Computed properties of LaZrC2 (R-3m)

LaZrC2 was modelled from LaZrN2 (R-3m; itself a constructed crystal) by replacing N by C.

Method
r2SCAN: meta-GGA DFT (VASP), gave the structure
PBEsol: plane-wave DFT (VASP), relaxed for itself
RPA@r2SCAN: random-phase approximation (VASP), at the r2SCAN geometry
SevenNet-l3i5: machine-learned potential, relaxed for itself

Computing times, on virtual CPUs of a shared Intel Xeon server
Method | k-points | One run
r2SCAN (VASP) | 14×14×14 | 4.3 min on 2 CPUs
PBEsol (VASP) | 14×14×14 | 2.7 min on 1 CPU
OFR2 (VASP) | 14×14×14 | 7.9 min on 1 CPU
RPA@r2SCAN (VASP) | n/a | 44 min on 16 CPUs
SevenNet-l3i5 | n/a | under 1 s on 1 CPU
One run is the wall time to compute the 4-atom cell from scratch, at fixed geometry with those k-points, plus any analysis of its bands, orbitals and charges, which differs between methods. The RPA's time for a cell covers about twenty starts of its program, on the primitive cell and several k-meshes, which count as one run.

The formation energy's elemental references include diamond-cubic C. The RPA's numerical error is about 5 meV per atom in a crystal with a clear gap and 15 in one without, or at times three times that, so it doesn't resolve smaller differences. The Fermi velocity is from interpolated bands, which at times puts it 10 to 20% too low. The density of states is a broadened average over interpolated bands, and can be 20% or more from the value at the Fermi level itself.

Structure
The crystal is trigonal (R-3m). Its primitive cell in extended XYZ format, in Å:
4
Lattice="-1.7633 -3.0542 0 -1.7633 3.0542 0 1.7633 -1.0181 -6.0601" pbc="T T T"
C -1.763 -1.018 -1.773
C 0 0 -4.287
Zr 0 -2.036 -3.03
La 0 0 0

Properties
Property | r2SCAN | PBEsol | RPA@r2SCAN | SevenNet-l3i5
Formation energy (eV/atom) | −0.320 | −0.168 | −0.241 | −0.259
Volume per atom (Å³) | 16.32 | 15.77 | n/a | 16.24
Bulk modulus (GPa) | n/a | n/a | n/a | 159
Density of states at E_F (states/eV per atom) | 0.61 | 0.65 | n/a | n/a
Mean Fermi velocity (10⁵ m/s) | 4.4 | 4.1 | n/a | n/a

It has no band gap in r2SCAN.

Stability
At 0 K, SevenNet-l3i5 finds no imaginary vibration in a supercell of 32 atoms.